Relaxed surfaces of ZrTi2N3 (Immm)

Miller indices refer to the conventional cell with roughly a = 3.1 Å, b = 4.4 Å, c = 9.3 Å. A slab's termination, or an adsorbate's site, needn't be the most stable one. Unless it was free, the lattice is the bulk crystal's, which may come from another functional.

A (010) slab (12 N, 8 Ti and 4 Zr atoms), relaxed in RPBE:
24
Lattice="3.1104 0 0 0 9.3428 0 0 0 21.6272" pbc="T T F"
Zr 0 0 7.546
N 1.555 1.643 7.472
N 1.555 4.671 7.471
N 1.555 7.7 7.472
Ti 0 3.149 7.684
Ti 0 6.194 7.684
N 0 0 9.621
Ti 1.555 1.596 9.747
N 0 3.039 9.716
N 0 6.304 9.716
Ti 1.555 7.747 9.747
Zr 1.555 4.671 9.765
Zr 0 0 11.863
N 1.555 1.632 11.911
Ti 0 3.075 11.88
Ti 0 6.267 11.88
N 1.555 7.71 11.911
N 1.555 4.671 12.007
Ti 1.555 1.523 13.943
Ti 1.555 7.82 13.943
Zr 1.555 4.671 14.081
N 0 0 14.156
N 0 3.028 14.155
N 0 6.314 14.155

A (010) slab with H added as an adsorbate (1 H, 24 N, 16 Ti and 8 Zr atoms), relaxed in RPBE with the first 24 atoms held:
49
Lattice="6.2208 0 0 0 9.3428 0 0 0 21.6272" pbc="T T F"
N 1.555 1.643 6.222
N 4.666 1.643 6.222
N 1.555 4.671 6.221
N 4.666 4.671 6.221
N 1.555 7.7 6.222
N 4.666 7.7 6.222
Zr 0 0 6.296
Zr 3.11 0 6.296
Ti 0 3.149 6.434
Ti 3.11 3.149 6.434
Ti 0 6.194 6.434
Ti 3.11 6.194 6.434
N 0 0 8.371
N 3.11 0 8.371
Ti 1.555 1.596 8.497
Ti 4.666 1.596 8.497
N 0 3.039 8.466
N 3.11 3.039 8.466
Zr 1.555 4.671 8.515
Zr 4.666 4.671 8.515
N 0 6.304 8.466
N 3.11 6.304 8.466
Ti 1.555 7.747 8.497
Ti 4.666 7.747 8.497
Zr 0 0 10.601
Zr 3.11 0 10.593
Ti 0 3.089 10.635
Ti 0 6.254 10.635
N 1.559 1.637 10.656
N 4.661 1.637 10.656
Ti 3.11 3.114 10.659
Ti 3.11 6.229 10.659
N 1.559 7.705 10.656
N 4.661 7.705 10.656
N 1.554 4.671 10.803
N 4.667 4.671 10.803
Ti 1.562 1.518 12.671
Ti 4.659 1.518 12.671
N 0 2.952 12.746
N 0 6.391 12.746
Ti 1.562 7.825 12.671
Ti 4.659 7.825 12.671
N 0 0 12.886
N 3.11 0 12.887
N 3.11 3.04 12.928
N 3.11 6.303 12.928
Zr 1.515 4.671 12.963
Zr 4.706 4.671 12.963
H 0 4.671 14.513

A (010) slab with H added as an adsorbate (1 H, 24 N, 16 Ti and 8 Zr atoms), relaxed in RPBE with the first 24 atoms held:
49
Lattice="6.2208 0 0 0 9.3428 0 0 0 21.6272" pbc="T T F"
N 1.555 1.643 6.222
N 4.666 1.643 6.222
N 1.555 4.671 6.221
N 4.666 4.671 6.221
N 1.555 7.7 6.222
N 4.666 7.7 6.222
Zr 0 0 6.296
Zr 3.11 0 6.296
Ti 0 3.149 6.434
Ti 3.11 3.149 6.434
Ti 0 6.194 6.434
Ti 3.11 6.194 6.434
N 0 0 8.371
N 3.11 0 8.371
Ti 1.555 1.596 8.497
Ti 4.666 1.596 8.497
N 0 3.039 8.466
N 3.11 3.039 8.466
Zr 1.555 4.671 8.515
Zr 4.666 4.671 8.515
N 0 6.304 8.466
N 3.11 6.304 8.466
Ti 1.555 7.747 8.497
Ti 4.666 7.747 8.497
Zr 0.001 0 10.606
Zr 3.11 0 10.606
N 1.555 1.633 10.669
N 4.666 1.645 10.668
Ti 0.03 3.109 10.651
Ti 3.081 3.109 10.651
Ti 0.03 6.233 10.651
Ti 3.081 6.233 10.651
N 1.555 7.709 10.669
N 4.666 7.698 10.667
N 1.555 4.671 10.751
N 4.666 4.671 10.772
Ti 1.555 1.521 12.696
Ti 4.666 1.518 12.681
Ti 1.555 7.819 12.696
Ti 4.666 7.827 12.68
N 3.112 0 12.891
N 6.219 0 12.891
N 3.115 3.027 12.864
N 6.216 3.027 12.864
Zr 4.666 4.673 12.855
N 3.115 6.316 12.865
N 6.217 6.316 12.865
Zr 1.555 4.668 13.061
H 1.555 4.66 15.017

A (010) slab with H added as an adsorbate (1 H, 24 N, 16 Ti and 8 Zr atoms), relaxed in RPBE with the first 24 atoms held:
49
Lattice="6.2208 0 0 0 9.3428 0 0 0 21.6272" pbc="T T F"
N 1.555 1.643 6.222
N 4.666 1.643 6.222
N 1.555 4.671 6.221
N 4.666 4.671 6.221
N 1.555 7.7 6.222
N 4.666 7.7 6.222
Zr 0 0 6.296
Zr 3.11 0 6.296
Ti 0 3.149 6.434
Ti 3.11 3.149 6.434
Ti 0 6.194 6.434
Ti 3.11 6.194 6.434
N 0 0 8.371
N 3.11 0 8.371
Ti 1.555 1.596 8.497
Ti 4.666 1.596 8.497
N 0 3.039 8.466
N 3.11 3.039 8.466
Zr 1.555 4.671 8.515
Zr 4.666 4.671 8.515
N 0 6.304 8.466
N 3.11 6.304 8.466
Ti 1.555 7.747 8.497
Ti 4.666 7.747 8.497
Zr 3.124 0.019 10.621
Zr 6.207 0.019 10.621
Ti 3.132 3.046 10.635
Ti 6.2 3.046 10.635
Ti 3.116 6.272 10.627
Ti 6.215 6.272 10.627
N 1.555 1.632 10.671
N 4.666 1.629 10.672
N 1.555 7.721 10.664
N 4.666 7.714 10.672
N 1.555 4.671 10.755
N 4.666 4.666 10.762
Ti 1.555 1.54 12.708
Ti 1.555 7.822 12.688
Ti 4.666 7.793 12.702
Zr 4.666 4.647 12.838
Zr 1.555 4.683 12.818
N 0.02 3.036 12.861
N 3.09 3.036 12.861
N 3.115 6.305 12.897
N 6.216 6.305 12.897
N 0.008 9.326 12.894
N 3.102 9.326 12.894
Ti 4.666 1.47 12.956
H 4.666 1.586 14.723
